Relaxed structures from a DFT study of AlH3(N(CH3)3) adsorbed on Al-terminated θ-CuAl2(001) precovered with 2.2 acac per nm²

They can include metastable forms and reference structures, such as a clean host or a free molecule. Learned potentials proposed many of the starting structures, and made any amorphous part.

A slab (Al81C23Cu30H40NO8), relaxed in rev-vdW-DF2 with the first 60 atoms held:
183
Lattice="13.5152 0 0 0 13.5152 0 0 0 27.5" pbc="T T F"
Al 2.275 0.068 6
Al 5.474 0.428 6
Al 13.447 2.275 6
Al 3.131 2.635 6
Al 7.681 2.771 6
Al 10.88 3.131 6
Al 5.338 4.978 6
Al 8.537 5.338 6
Al 13.087 5.474 6
Al 2.771 5.834 6
Al 10.744 7.681 6
Al 0.428 8.041 6
Al 4.978 8.177 6
Al 8.177 8.537 6
Al 2.635 10.384 6
Al 5.834 10.744 6
Al 10.384 10.88 6
Al 0.068 11.24 6
Al 8.041 13.087 6
Al 11.24 13.447 6
Cu 0 0 7.218
Cu 9.461 1.352 7.218
Cu 5.406 2.703 7.218
Cu 1.352 4.055 7.218
Cu 10.812 5.406 7.218
Cu 6.758 6.758 7.218
Cu 2.703 8.109 7.218
Cu 12.164 9.461 7.218
Cu 8.109 10.812 7.218
Cu 4.055 12.164 7.218
Al 3.987 0.924 8.435
Al 7.186 1.284 8.435
Al 11.736 1.419 8.435
Al 1.419 1.779 8.435
Al 9.393 3.627 8.435
Al 12.591 3.987 8.435
Al 3.627 4.122 8.435
Al 6.826 4.482 8.435
Al 1.284 6.33 8.435
Al 4.482 6.69 8.435
Al 9.033 6.826 8.435
Al 12.232 7.186 8.435
Al 6.69 9.033 8.435
Al 9.889 9.393 8.435
Al 0.924 9.529 8.435
Al 4.122 9.889 8.435
Al 12.096 11.736 8.435
Al 1.779 12.096 8.435
Al 6.33 12.232 8.435
Al 9.529 12.591 8.435
Cu 0 0 9.653
Cu 9.461 1.352 9.653
Cu 5.406 2.703 9.653
Cu 1.352 4.055 9.653
Cu 10.812 5.406 9.653
Cu 6.758 6.758 9.653
Cu 2.703 8.109 9.653
Cu 12.164 9.461 9.653
Cu 8.109 10.812 9.653
Cu 4.055 12.164 9.653
Al 8.534 5.29 10.742
Al 13.13 5.553 10.746
Al 10.605 7.712 10.717
Al 0.149 11.209 10.7
Al 5.477 0.41 10.838
Al 3.12 2.633 10.801
Al 7.717 2.736 10.783
Al 5.299 4.989 10.841
Al 10.426 11.01 10.765
Al 2.293 0.073 10.901
Al 13.454 2.298 10.934
Al 10.91 3.115 10.884
Al 2.747 5.852 10.882
Al 0.497 8.124 10.894
Al 4.966 8.112 10.934
Al 8.059 8.545 10.901
Al 2.666 10.343 10.876
Al 5.817 10.705 10.861
Al 8.072 13.068 10.875
Al 11.294 0.035 10.985
Cu 0.013 0.001 12.103
Cu 5.444 2.688 12.111
Cu 10.797 5.411 12.1
Cu 6.76 6.683 12.083
Cu 12.147 9.459 12.071
Cu 8.114 10.791 12.146
Cu 4.056 12.173 12.123
Cu 9.506 1.257 12.153
Cu 1.348 4.109 12.175
Cu 2.71 8.041 12.204
Al 12.309 7.181 12.842
Al 9.861 9.273 12.886
Al 7.18 1.221 13.05
Al 7.149 4.305 12.991
Al 12.274 11.642 13.031
Al 3.708 4.131 13.062
Al 4.216 9.786 13.112
Al 4.008 1.006 13.235
Al 1.487 1.771 13.181
Al 12.707 4.386 13.244
Al 8.912 6.485 13.219
Al 1.681 11.972 13.16
Al 6.371 12.191 13.207
Al 9.719 3.384 13.348
Al 4.606 6.644 13.413
Al 6.752 8.924 13.413
Al 0.899 9.442 13.431
Al 9.361 12.528 13.408
Al 1.614 6.214 13.551
Al 11.987 1.214 13.873
O 13.495 6.951 14.24
O 9.316 8.042 14.175
O 10.999 12.121 14.279
O 11.149 2.802 14.509
O 0.212 1.749 14.593
Al 4.026 12.111 14.658
H 2.286 12.521 14.711
H 5.781 11.915 14.826
H 4.274 0.303 14.906
O 5.387 7.084 15.009
C 0.263 8.239 15.044
C 8.028 8.399 14.975
H 11.689 8.919 14.955
O 8.474 12.761 14.962
C 12.008 3.921 15.114
H 10.325 5.318 15.17
O 2.394 6.089 15.169
C 11.445 13.249 15.186
H 13.469 12.426 15.414
H 8.804 10.386 15.496
H 5.699 4.519 15.622
C 6.432 6.534 15.638
C 7.668 7.113 15.634
C 12.471 8.682 15.688
C 0.378 2.433 15.79
C 11.077 4.87 15.838
H 2.479 2.114 16.03
C 8.473 9.451 15.978
C 12.593 12.702 16.027
C 9.024 13.471 15.978
C 10.351 0.182 16.085
C 13.036 3.428 16.058
C 1.218 7.925 16.135
C 2.131 6.926 16.192
H 3.896 9.31 16.155
C 6.18 5.222 16.327
H 11.662 5.696 16.271
H 8.44 6.649 16.266
H 12.652 9.598 16.272
H 7.217 1.016 16.448
H 12.087 7.911 16.38
H 5.498 10.074 16.356
H 1.89 10.629 16.368
C 1.545 2.008 16.614
H 9.294 9.065 16.611
H 7.632 9.707 16.641
N 3.85 11.383 16.627
H 12.26 11.817 16.598
H 10.545 4.344 16.654
H 7.114 4.776 16.696
C 4.472 10.037 16.743
H 12.917 13.471 16.745
H 10.691 0.8 16.92
H 1.471 0.947 16.904
C 8.025 0.472 16.968
H 13.16 3.979 16.995
H 1.081 8.513 17.047
H 1.976 12.29 17.024
C 2.433 11.293 17.053
H 5.481 5.344 17.168
H 4.003 6.88 17.233
H 5.622 12.389 17.184
C 2.942 6.656 17.424
H 4.123 13.332 17.418
H 1.623 2.626 17.518
C 4.574 12.334 17.504
H 7.559 13.149 17.513
H 8.494 1.141 17.702
H 2.875 5.589 17.694
H 4.483 9.726 17.803
H 2.377 10.889 18.079
H 2.597 7.259 18.275
H 4.524 11.993 18.553

A slab (Al81C23Cu30H40NO8), relaxed in rev-vdW-DF2 with the first 60 atoms held:
183
Lattice="13.5152 0 0 0 13.5152 0 0 0 27.5" pbc="T T F"
Al 2.275 0.068 6
Al 5.474 0.428 6
Al 13.447 2.275 6
Al 3.131 2.635 6
Al 7.681 2.771 6
Al 10.88 3.131 6
Al 5.338 4.978 6
Al 8.537 5.338 6
Al 13.087 5.474 6
Al 2.771 5.834 6
Al 10.744 7.681 6
Al 0.428 8.041 6
Al 4.978 8.177 6
Al 8.177 8.537 6
Al 2.635 10.384 6
Al 5.834 10.744 6
Al 10.384 10.88 6
Al 0.068 11.24 6
Al 8.041 13.087 6
Al 11.24 13.447 6
Cu 0 0 7.218
Cu 9.461 1.352 7.218
Cu 5.406 2.703 7.218
Cu 1.352 4.055 7.218
Cu 10.812 5.406 7.218
Cu 6.758 6.758 7.218
Cu 2.703 8.109 7.218
Cu 12.164 9.461 7.218
Cu 8.109 10.812 7.218
Cu 4.055 12.164 7.218
Al 3.987 0.924 8.435
Al 7.186 1.284 8.435
Al 11.736 1.419 8.435
Al 1.419 1.779 8.435
Al 9.393 3.627 8.435
Al 12.591 3.987 8.435
Al 3.627 4.122 8.435
Al 6.826 4.482 8.435
Al 1.284 6.33 8.435
Al 4.482 6.69 8.435
Al 9.033 6.826 8.435
Al 12.232 7.186 8.435
Al 6.69 9.033 8.435
Al 9.889 9.393 8.435
Al 0.924 9.529 8.435
Al 4.122 9.889 8.435
Al 12.096 11.736 8.435
Al 1.779 12.096 8.435
Al 6.33 12.232 8.435
Al 9.529 12.591 8.435
Cu 0 0 9.653
Cu 9.461 1.352 9.653
Cu 5.406 2.703 9.653
Cu 1.352 4.055 9.653
Cu 10.812 5.406 9.653
Cu 6.758 6.758 9.653
Cu 2.703 8.109 9.653
Cu 12.164 9.461 9.653
Cu 8.109 10.812 9.653
Cu 4.055 12.164 9.653
Al 3.096 2.521 10.694
Al 5.538 0.41 10.807
Al 5.318 4.969 10.808
Al 13.134 5.51 10.775
Al 10.642 7.727 10.77
Al 2.63 10.382 10.849
Al 0.056 11.218 10.764
Al 11.237 13.444 10.847
Al 2.239 0 10.877
Al 13.321 2.261 10.915
Al 7.711 2.778 10.854
Al 10.796 3.177 10.943
Al 8.523 5.344 10.922
Al 0.468 8.084 10.857
Al 4.973 8.179 10.865
Al 8.113 8.558 10.868
Al 5.823 10.743 10.889
Al 10.385 10.885 10.934
Al 8.121 13.078 10.861
Al 2.684 5.85 10.954
Cu 10.862 5.469 12.041
Cu 9.521 1.365 12.122
Cu 5.486 2.648 12.08
Cu 1.277 3.981 12.083
Cu 2.697 8.134 12.084
Cu 12.151 9.402 12.097
Cu 4.037 12.175 12.107
Cu 6.712 6.702 12.199
Cu 8.115 10.867 12.183
Cu 13.458 13.447 12.182
Al 12.366 7.146 12.914
Al 3.567 3.81 13.01
Al 1.507 1.68 13.061
Al 6.613 9.038 13.132
Al 6.339 12.434 13.103
Al 4.043 0.956 13.169
Al 4.214 6.535 13.193
Al 9.056 6.845 13.217
Al 1.756 12.005 13.236
Al 7.364 1.551 13.296
Al 12.527 4.131 13.258
Al 9.853 9.4 13.298
Al 3.997 9.786 13.325
Al 12.624 11.386 13.341
Al 0.982 9.401 13.416
Al 11.53 0.788 13.498
Al 6.112 4.643 13.486
Al 9.597 3.687 13.564
Al 8.954 12.798 13.649
Al 1.365 5.567 13.882
O 0.184 6.925 14.217
O 10.668 12.878 14.332
O 8.074 2.945 14.431
O 11.265 3.408 14.415
O 9.247 5.378 14.459
H 5.801 11.939 14.704
Al 4.077 12.122 14.691
H 4.297 0.359 14.82
O 2.827 6.19 14.79
H 2.325 12.526 14.792
O 0.165 4.457 14.868
C 11.375 11.721 14.924
C 0.536 8.141 15.031
C 11.682 2.141 15.074
C 7.043 3.806 15.151
H 11.93 8.484 15.24
H 5.606 2.151 15.285
C 10.349 10.675 15.303
O 8.402 12.06 15.295
C 0.402 3.326 15.617
C 13.037 2.297 15.667
H 2.557 3.435 15.728
C 9.046 10.997 15.7
H 9.673 1.627 15.796
C 8.806 5.439 15.773
C 2.726 7.081 15.845
C 6.146 2.859 15.934
C 1.696 7.941 15.932
C 12.818 8.384 15.881
H 7.417 9.629 15.918
H 10.774 9.839 15.86
H 12.846 12.971 15.94
C 7.728 4.716 16.103
C 10.668 1.88 16.19
H 9.773 7.29 16.228
C 12.122 12.175 16.177
H 13.335 1.465 16.31
H 4.827 7.227 16.272
C 1.678 3.367 16.398
H 5.388 3.441 16.485
H 12.925 9.302 16.476
C 8.236 10.047 16.535
H 12.652 7.536 16.572
H 12.696 11.329 16.586
H 6.742 2.278 16.664
H 10.665 5.849 16.742
C 9.652 6.282 16.662
H 5.299 10.221 16.707
H 10.999 1.053 16.83
H 10.573 2.787 16.815
C 3.879 6.983 16.791
H 1.686 8.605 16.802
H 3.543 9.951 16.768
N 4.13 11.979 16.809
H 6.184 12.515 16.811
H 8.834 9.221 16.937
H 1.789 2.47 17.021
H 1.692 4.26 17.047
H 2.032 11.818 17.04
H 11.431 12.528 16.964
H 5.05 0.351 17.072
H 7.368 4.75 17.136
H 2.672 13.482 17.095
H 3.984 5.952 17.169
C 4.363 10.562 17.167
C 5.251 12.813 17.309
H 7.775 10.602 17.367
C 2.858 12.444 17.404
H 3.76 7.661 17.646
H 9.217 6.368 17.666
H 4.423 10.45 18.265
H 5.35 12.694 18.403
H 2.91 12.388 18.506

A slab (Al81C23Cu30H40NO8), relaxed in rev-vdW-DF2 with the first 60 atoms held:
183
Lattice="13.5152 0 0 0 13.5152 0 0 0 27.5" pbc="T T F"
Al 2.275 0.068 6
Al 5.474 0.428 6
Al 13.447 2.275 6
Al 3.131 2.635 6
Al 7.681 2.771 6
Al 10.88 3.131 6
Al 5.338 4.978 6
Al 8.537 5.338 6
Al 13.087 5.474 6
Al 2.771 5.834 6
Al 10.744 7.681 6
Al 0.428 8.041 6
Al 4.978 8.177 6
Al 8.177 8.537 6
Al 2.635 10.384 6
Al 5.834 10.744 6
Al 10.384 10.88 6
Al 0.068 11.24 6
Al 8.041 13.087 6
Al 11.24 13.447 6
Cu 0 0 7.218
Cu 9.461 1.352 7.218
Cu 5.406 2.703 7.218
Cu 1.352 4.055 7.218
Cu 10.812 5.406 7.218
Cu 6.758 6.758 7.218
Cu 2.703 8.109 7.218
Cu 12.164 9.461 7.218
Cu 8.109 10.812 7.218
Cu 4.055 12.164 7.218
Al 3.987 0.924 8.435
Al 7.186 1.284 8.435
Al 11.736 1.419 8.435
Al 1.419 1.779 8.435
Al 9.393 3.627 8.435
Al 12.591 3.987 8.435
Al 3.627 4.122 8.435
Al 6.826 4.482 8.435
Al 1.284 6.33 8.435
Al 4.482 6.69 8.435
Al 9.033 6.826 8.435
Al 12.232 7.186 8.435
Al 6.69 9.033 8.435
Al 9.889 9.393 8.435
Al 0.924 9.529 8.435
Al 4.122 9.889 8.435
Al 12.096 11.736 8.435
Al 1.779 12.096 8.435
Al 6.33 12.232 8.435
Al 9.529 12.591 8.435
Cu 0 0 9.653
Cu 9.461 1.352 9.653
Cu 5.406 2.703 9.653
Cu 1.352 4.055 9.653
Cu 10.812 5.406 9.653
Cu 6.758 6.758 9.653
Cu 2.703 8.109 9.653
Cu 12.164 9.461 9.653
Cu 8.109 10.812 9.653
Cu 4.055 12.164 9.653
Al 0.143 11.209 10.712
Al 7.992 13.111 10.748
Al 3.113 2.635 10.823
Al 7.705 2.778 10.793
Al 5.276 5.015 10.827
Al 8.542 5.317 10.757
Al 10.678 7.665 10.775
Al 10.438 10.986 10.783
Al 11.285 0.005 10.905
Al 2.296 0.081 10.869
Al 5.435 0.443 10.867
Al 13.471 2.296 10.94
Al 10.897 3.117 10.9
Al 13.075 5.381 10.871
Al 2.699 5.864 10.882
Al 0.466 8.003 10.866
Al 4.98 8.139 10.899
Al 8.131 8.533 10.88
Al 2.663 10.356 10.893
Al 5.837 10.72 10.87
Cu 0.03 0.045 12.117
Cu 9.462 1.347 12.063
Cu 5.402 2.714 12.125
Cu 1.38 4.093 12.127
Cu 6.784 6.732 12.075
Cu 8.167 10.781 12.147
Cu 4.088 12.19 12.134
Cu 10.788 5.356 12.151
Cu 2.724 8.051 12.201
Cu 12.21 9.393 12.154
Al 12.434 7.023 12.932
Al 9.919 9.237 12.898
Al 7.179 1.213 13.025
Al 7.022 4.382 12.97
Al 12.264 11.684 13.045
Al 3.684 4.266 13.056
Al 4.281 9.796 13.084
Al 9.46 12.644 13.094
Al 3.969 1.024 13.227
Al 0.959 9.593 13.233
Al 1.72 12.123 13.181
Al 6.466 12.206 13.19
Al 11.696 1.375 13.331
Al 1.444 1.832 13.29
Al 12.619 3.885 13.301
Al 8.91 6.445 13.277
Al 9.525 3.465 13.418
Al 4.7 6.753 13.443
Al 6.818 8.942 13.391
Al 1.807 6.296 13.766
O 9.356 8.036 14.198
O 10.938 12.318 14.217
O 0.004 6.352 14.285
Al 4.112 12.135 14.649
O 0.66 2.326 14.848
H 5.881 11.899 14.806
H 2.358 12.496 14.764
C 11.241 0.15 14.94
H 4.349 0.326 14.9
O 0.974 8.97 14.934
C 12.97 5.03 14.97
C 8.077 8.43 14.975
O 9.88 2.81 15.076
O 5.431 7.113 15.082
H 11.05 6.06 15.212
O 2.516 6.682 15.431
H 8.871 10.422 15.419
H 13.273 13.016 15.446
C 9.977 0.498 15.646
C 9.407 1.733 15.72
H 5.749 4.568 15.734
C 6.487 6.58 15.697
C 7.721 7.163 15.672
H 11.876 8.904 15.727
C 1.003 3.203 15.803
C 11.796 5.509 15.81
H 7.369 2.374 15.919
C 0.496 4.462 15.865
C 8.511 9.52 15.943
C 12.347 13.362 15.939
C 0.447 8.707 16.079
H 11.286 4.637 16.246
H 3.631 9.441 16.186
H 12.66 10.409 16.209
H 2.924 2.399 16.311
H 8.507 6.705 16.292
H 5.356 9.871 16.282
H 9.545 13.228 16.284
C 6.259 5.278 16.41
C 12.641 9.325 16.406
H 12.593 0.771 16.484
C 8.185 1.988 16.556
H 12.139 6.168 16.629
C 2.206 7.043 16.633
H 9.314 9.16 16.614
H 7.655 9.816 16.57
H 1.933 11.075 16.635
H 7.206 4.837 16.745
C 4.371 10.034 16.739
N 4.012 11.474 16.659
H 12.018 12.6 16.672
C 1.974 2.659 16.813
H 0.765 5.048 16.752
C 1.137 7.884 16.98
H 5.992 12.121 17.038
H 7.84 1.076 17.062
C 2.651 11.666 17.217
H 2.373 12.726 17.153
H 1.576 1.728 17.251
H 8.398 2.762 17.311
H 5.601 5.413 17.281
H 12.336 9.135 17.443
C 4.984 12.272 17.446
H 4.728 13.337 17.372
H 3.261 5.414 17.544
H 2.175 3.375 17.621
C 3.083 6.485 17.716
H 4.063 6.986 17.659
H 4.389 9.714 17.797
H 0.823 7.892 18.024
H 2.631 11.337 18.271
H 4.96 11.957 18.504
H 2.661 6.647 18.716

A slab (Al81C23Cu30H40NO8), relaxed in rev-vdW-DF2 with the first 60 atoms held:
183
Lattice="13.5152 0 0 0 13.5152 0 0 0 27.5" pbc="T T F"
Al 2.275 0.068 6
Al 5.474 0.428 6
Al 13.447 2.275 6
Al 3.131 2.635 6
Al 7.681 2.771 6
Al 10.88 3.131 6
Al 5.338 4.978 6
Al 8.537 5.338 6
Al 13.087 5.474 6
Al 2.771 5.834 6
Al 10.744 7.681 6
Al 0.428 8.041 6
Al 4.978 8.177 6
Al 8.177 8.537 6
Al 2.635 10.384 6
Al 5.834 10.744 6
Al 10.384 10.88 6
Al 0.068 11.24 6
Al 8.041 13.087 6
Al 11.24 13.447 6
Cu 0 0 7.218
Cu 9.461 1.352 7.218
Cu 5.406 2.703 7.218
Cu 1.352 4.055 7.218
Cu 10.812 5.406 7.218
Cu 6.758 6.758 7.218
Cu 2.703 8.109 7.218
Cu 12.164 9.461 7.218
Cu 8.109 10.812 7.218
Cu 4.055 12.164 7.218
Al 3.987 0.924 8.435
Al 7.186 1.284 8.435
Al 11.736 1.419 8.435
Al 1.419 1.779 8.435
Al 9.393 3.627 8.435
Al 12.591 3.987 8.435
Al 3.627 4.122 8.435
Al 6.826 4.482 8.435
Al 1.284 6.33 8.435
Al 4.482 6.69 8.435
Al 9.033 6.826 8.435
Al 12.232 7.186 8.435
Al 6.69 9.033 8.435
Al 9.889 9.393 8.435
Al 0.924 9.529 8.435
Al 4.122 9.889 8.435
Al 12.096 11.736 8.435
Al 1.779 12.096 8.435
Al 6.33 12.232 8.435
Al 9.529 12.591 8.435
Cu 0 0 9.653
Cu 9.461 1.352 9.653
Cu 5.406 2.703 9.653
Cu 1.352 4.055 9.653
Cu 10.812 5.406 9.653
Cu 6.758 6.758 9.653
Cu 2.703 8.109 9.653
Cu 12.164 9.461 9.653
Cu 8.109 10.812 9.653
Cu 4.055 12.164 9.653
Al 10.622 7.705 10.725
Al 0.166 11.205 10.702
Al 5.485 0.402 10.802
Al 3.116 2.625 10.786
Al 7.684 2.765 10.784
Al 5.251 5.02 10.767
Al 8.514 5.326 10.761
Al 13.12 5.505 10.792
Al 10.448 11.038 10.771
Al 2.322 0.054 10.906
Al 10.936 3.109 10.86
Al 2.701 5.847 10.913
Al 0.489 8.093 10.901
Al 4.95 8.138 10.914
Al 8.083 8.562 10.893
Al 2.678 10.331 10.879
Al 5.838 10.703 10.861
Al 8.081 13.076 10.871
Al 11.314 0.088 11.042
Al 13.486 2.271 10.956
Cu 9.45 1.326 12.125
Cu 5.42 2.674 12.072
Cu 10.766 5.415 12.117
Cu 6.728 6.761 12.064
Cu 12.168 9.433 12.077
Cu 4.093 12.147 12.116
Cu 0.086 13.507 12.13
Cu 1.329 4.064 12.198
Cu 2.705 8.026 12.215
Cu 8.177 10.828 12.159
Al 12.31 7.122 12.872
Al 9.887 9.268 12.881
Al 7.159 1.213 13.037
Al 9.263 3.596 13.034
Al 3.722 4.147 13.038
Al 6.788 4.473 13.005
Al 12.27 11.639 13.006
Al 4.208 9.771 13.123
Al 4.167 0.926 13.249
Al 1.695 1.753 13.191
Al 12.568 4.123 13.208
Al 1.737 11.924 13.177
Al 6.397 12.175 13.174
Al 8.847 6.48 13.268
Al 4.605 6.679 13.437
Al 6.773 8.972 13.39
Al 0.888 9.425 13.439
Al 9.407 12.631 13.437
Al 1.593 6.154 13.571
Al 12.599 1.035 14.114
O 9.316 8.056 14.171
O 11.89 2.694 14.27
O 13.513 6.928 14.25
O 11.053 12.179 14.288
Al 4.095 12.055 14.674
H 2.357 12.442 14.734
O 0.749 1.536 14.84
H 5.863 11.859 14.794
H 4.355 0.248 14.927
O 5.377 7.11 15.046
C 0.265 8.209 15.039
C 8.033 8.426 14.961
H 11.686 8.875 14.976
O 8.585 13.005 14.998
C 12.363 3.816 15.192
O 2.411 6.069 15.171
H 10.37 4.683 15.33
C 11.619 13.18 15.267
H 8.795 10.418 15.478
C 7.675 7.136 15.619
H 13.397 11.94 15.601
C 6.432 6.566 15.656
C 12.464 8.599 15.701
H 5.581 4.595 15.77
C 9.21 0.233 15.945
C 0.901 2.49 15.865
C 0.015 3.494 16.005
C 11.196 4.354 15.983
C 8.472 9.482 15.963
C 10.554 0.316 16.072
H 3.03 2.28 16.057
C 1.244 7.924 16.118
H 7.639 1.669 16.201
H 8.454 6.673 16.244
C 2.158 6.926 16.183
H 3.772 9.325 16.231
C 12.581 12.416 16.175
H 12.086 7.769 16.326
H 5.464 9.889 16.3
C 6.191 5.273 16.39
H 12.625 9.472 16.351
H 11.529 5.233 16.559
H 9.299 9.105 16.594
H 7.63 9.732 16.628
H 1.969 10.842 16.601
C 2.123 2.279 16.691
H 10.796 3.603 16.691
H 7.136 4.778 16.651
N 4.01 11.391 16.667
H 12.041 11.638 16.744
C 8.262 0.996 16.82
H 0.214 4.21 16.809
C 4.473 9.982 16.763
H 10.941 0.963 16.865
H 13.043 13.114 16.891
H 1.13 8.543 17.012
H 5.934 12.178 17.06
H 2.275 12.519 17.136
H 2.095 1.302 17.205
H 4.043 6.91 17.202
C 2.63 11.482 17.201
H 7.571 0.308 17.335
H 5.618 5.451 17.314
H 2.223 3.071 17.445
C 2.986 6.684 17.41
H 4.585 13.304 17.386
C 4.915 12.259 17.462
H 8.791 1.595 17.573
H 2.93 5.621 17.699
H 4.527 9.683 17.825
H 2.646 7.299 18.253
H 2.612 11.146 18.252
H 4.906 11.942 18.519

A slab (Al81C23Cu30H40NO8), relaxed in rev-vdW-DF2 with the first 60 atoms held:
183
Lattice="13.5152 0 0 0 13.5152 0 0 0 27.5" pbc="T T F"
Al 2.275 0.068 6
Al 5.474 0.428 6
Al 13.447 2.275 6
Al 3.131 2.635 6
Al 7.681 2.771 6
Al 10.88 3.131 6
Al 5.338 4.978 6
Al 8.537 5.338 6
Al 13.087 5.474 6
Al 2.771 5.834 6
Al 10.744 7.681 6
Al 0.428 8.041 6
Al 4.978 8.177 6
Al 8.177 8.537 6
Al 2.635 10.384 6
Al 5.834 10.744 6
Al 10.384 10.88 6
Al 0.068 11.24 6
Al 8.041 13.087 6
Al 11.24 13.447 6
Cu 0 0 7.218
Cu 9.461 1.352 7.218
Cu 5.406 2.703 7.218
Cu 1.352 4.055 7.218
Cu 10.812 5.406 7.218
Cu 6.758 6.758 7.218
Cu 2.703 8.109 7.218
Cu 12.164 9.461 7.218
Cu 8.109 10.812 7.218
Cu 4.055 12.164 7.218
Al 3.987 0.924 8.435
Al 7.186 1.284 8.435
Al 11.736 1.419 8.435
Al 1.419 1.779 8.435
Al 9.393 3.627 8.435
Al 12.591 3.987 8.435
Al 3.627 4.122 8.435
Al 6.826 4.482 8.435
Al 1.284 6.33 8.435
Al 4.482 6.69 8.435
Al 9.033 6.826 8.435
Al 12.232 7.186 8.435
Al 6.69 9.033 8.435
Al 9.889 9.393 8.435
Al 0.924 9.529 8.435
Al 4.122 9.889 8.435
Al 12.096 11.736 8.435
Al 1.779 12.096 8.435
Al 6.33 12.232 8.435
Al 9.529 12.591 8.435
Cu 0 0 9.653
Cu 9.461 1.352 9.653
Cu 5.406 2.703 9.653
Cu 1.352 4.055 9.653
Cu 10.812 5.406 9.653
Cu 6.758 6.758 9.653
Cu 2.703 8.109 9.653
Cu 12.164 9.461 9.653
Cu 8.109 10.812 9.653
Cu 4.055 12.164 9.653
Al 2.279 0.061 10.774
Al 5.499 0.406 10.815
Al 3.107 2.61 10.814
Al 7.705 2.794 10.815
Al 5.312 5 10.815
Al 8.532 5.341 10.769
Al 2.763 5.83 10.773
Al 10.633 7.69 10.779
Al 0.418 7.928 10.778
Al 10.395 10.996 10.778
Al 0.179 11.231 10.78
Al 8.045 13.094 10.767
Al 11.272 0.048 10.921
Al 13.441 2.271 10.931
Al 10.888 3.136 10.93
Al 13.057 5.358 10.92
Al 4.973 8.182 10.925
Al 8.066 8.564 10.911
Al 2.744 10.356 10.914
Al 5.836 10.738 10.924
Cu 9.438 1.389 12.078
Cu 5.408 2.703 12.117
Cu 1.376 4.019 12.077
Cu 6.72 6.728 12.074
Cu 4.09 12.193 12.073
Cu 0.014 0.003 12.185
Cu 10.801 5.403 12.184
Cu 2.703 8.096 12.179
Cu 12.163 9.462 12.182
Cu 8.104 10.825 12.175
Al 3.853 0.997 13.016
Al 7.118 1.15 13.015
Al 3.699 4.254 13.015
Al 6.966 4.409 13.016
Al 12.387 7.142 12.96
Al 9.838 9.241 12.955
Al 0.97 9.681 12.967
Al 11.945 11.782 12.965
Al 1.665 6.148 13.29
Al 8.857 6.457 13.276
Al 6.65 8.955 13.343
Al 1.962 12.474 13.291
Al 9.158 12.768 13.271
Al 11.658 1.448 13.381
Al 1.327 1.846 13.391
Al 9.493 3.559 13.395
Al 12.674 3.956 13.387
Al 4.543 6.784 13.385
Al 4.153 9.966 13.352
Al 6.265 12.138 13.382
O 0.093 6.514 14.225
O 9.197 8.029 14.236
O 1.611 10.899 14.232
O 10.718 12.409 14.233
C 7.868 8.445 14.938
C 2.938 10.486 14.944
C 11.15 0.206 14.965
O 0.86 2.511 15.011
O 9.951 2.91 15.024
C 13.183 5.205 14.962
O 5.171 7.231 15.021
O 5.639 11.7 15.022
H 11.214 6.061 15.39
H 2.056 8.533 15.412
H 8.692 10.431 15.357
H 13.127 12.871 15.376
C 9.937 0.64 15.714
C 9.433 1.906 15.747
C 1.385 3.509 15.737
C 0.886 4.777 15.707
C 6.181 6.724 15.74
C 7.444 7.233 15.694
C 3.36 11.709 15.685
C 4.624 12.214 15.732
H 3.372 2.737 15.944
C 12.079 5.626 15.921
C 2.567 9.374 15.91
C 8.235 9.576 15.884
C 12.264 13.305 15.912
H 5.382 0.69 15.954
H 7.446 2.676 15.959
H 5.424 4.734 15.967
H 12.473 9.418 16.324
H 1.319 5.508 16.405
H 8.184 6.798 16.383
H 3.484 8.973 16.371
H 7.321 9.945 16.375
H 2.622 12.138 16.378
H 9.494 13.422 16.405
H 12.629 0.678 16.452
H 11.717 4.737 16.462
C 8.259 2.287 16.599
C 2.558 3.12 16.587
C 5.811 5.552 16.601
H 12.457 6.365 16.649
H 11.913 12.56 16.647
C 4.992 13.389 16.589
H 8.936 9.226 16.66
H 1.923 9.762 16.72
H 4.136 0.245 17.167
H 7.88 1.438 17.183
H 2.934 3.965 17.178
H 6.666 5.182 17.183
H 2.275 2.297 17.263
H 8.54 3.104 17.284
H 4.996 5.834 17.288
H 5.805 13.11 17.28
H 10.501 8.079 17.587
H 10.412 10.565 17.626
Al 13.16 9.406 17.784
H 0.359 8.039 18.255
H 0.28 10.79 18.315
C 10.723 8.101 18.661
C 10.649 10.533 18.697
H 11.343 7.23 18.91
N 11.476 9.336 18.98
H 11.221 11.432 18.961
H 9.78 8.062 19.234
H 9.713 10.504 19.28
C 11.874 9.328 20.405
H 12.506 8.452 20.597
H 12.449 10.237 20.622
H 10.982 9.29 21.055
